Relaxed structures: GaN/Al0.1875Ga0.8125N on GaN(0001)

Each layer is strained to the substrate's lattice, and an alloy is one quasirandom cell.

A superlattice of the two layers (Al4Ga44N48), relaxed in r2SCAN:
96
Lattice="6.364 0 0 -3.182 5.5114 0 0 0 30.9456" pbc="T T T"
N 3.182 1.839 0.649
N -1.594 4.591 0.646
N 1.594 4.591 0.646
N 0 1.836 0.654
Ga 1.592 0.917 1.284
Ga 4.772 0.917 1.284
Ga 0 3.675 1.282
Ga 3.182 3.674 1.287
N 1.592 0.918 3.236
N 4.772 0.918 3.236
N 0 3.675 3.235
N 3.182 3.674 3.238
Ga 0 1.837 3.871
Ga 3.182 1.837 3.873
Ga -1.591 4.593 3.873
Ga 1.591 4.593 3.873
N 0 1.838 5.825
N 3.182 1.837 5.826
N -1.591 4.593 5.827
N 1.591 4.593 5.826
Ga 1.591 0.919 6.463
Ga 4.773 0.919 6.463
Ga 0 3.674 6.464
Ga 3.182 3.675 6.464
N 1.59 0.919 8.418
N 4.774 0.919 8.418
N 0 3.674 8.418
N 3.182 3.675 8.418
Ga 0 1.838 9.059
Ga 3.182 1.837 9.056
Ga -1.591 4.594 9.056
Ga 1.591 4.594 9.056
N 0 1.838 11.014
N 3.182 1.837 11.01
N -1.591 4.594 11.01
N 1.591 4.594 11.01
Ga 1.592 0.919 11.65
Ga 4.772 0.919 11.65
Ga 0 3.676 11.65
Ga 3.182 3.675 11.645
N 1.593 0.918 13.604
N 4.771 0.918 13.604
N 0 3.678 13.604
N 3.182 3.675 13.595
Ga 0 1.838 14.233
Ga 3.182 1.842 14.241
Ga -1.594 4.591 14.242
Ga 1.594 4.591 14.242
N 0 1.838 16.18
N 3.182 1.879 16.199
N -1.627 4.572 16.2
N 1.627 4.572 16.2
Ga 1.592 0.918 16.812
Ga 4.772 0.918 16.812
Ga 0 3.676 16.813
Al 3.182 3.674 16.81
N 3.182 3.676 18.708
N 1.591 0.919 18.76
N 4.773 0.919 18.76
N 0 3.676 18.764
Ga 0 1.837 19.392
Ga 3.182 1.844 19.382
Ga -1.597 4.591 19.387
Ga 1.597 4.591 19.387
N 0 1.835 21.341
N 3.182 1.838 21.332
N -1.593 4.595 21.342
N 1.593 4.595 21.342
Ga 1.593 0.922 21.979
Ga 4.771 0.922 21.979
Ga 0 3.674 21.972
Ga 3.182 3.671 21.973
N 1.594 0.958 23.942
N 4.77 0.958 23.942
N 0 3.636 23.923
N 3.182 3.632 23.918
Al 0 1.834 24.518
Al 3.182 1.837 24.53
Ga -1.594 4.591 24.535
Ga 1.594 4.591 24.535
N 0 1.835 26.404
N 3.182 1.878 26.424
N -1.626 4.572 26.482
N 1.626 4.572 26.482
Ga 1.592 0.925 27.067
Ga 4.772 0.925 27.067
Ga 0 3.666 27.075
Al 3.182 3.666 27.073
N 1.591 0.92 29.016
N 4.773 0.92 29.016
N 0 3.67 29.021
N 3.182 3.669 28.966
Ga 3.182 1.843 29.644
Ga -1.598 4.588 29.638
Ga 1.598 4.588 29.638
Ga 0 1.835 29.652
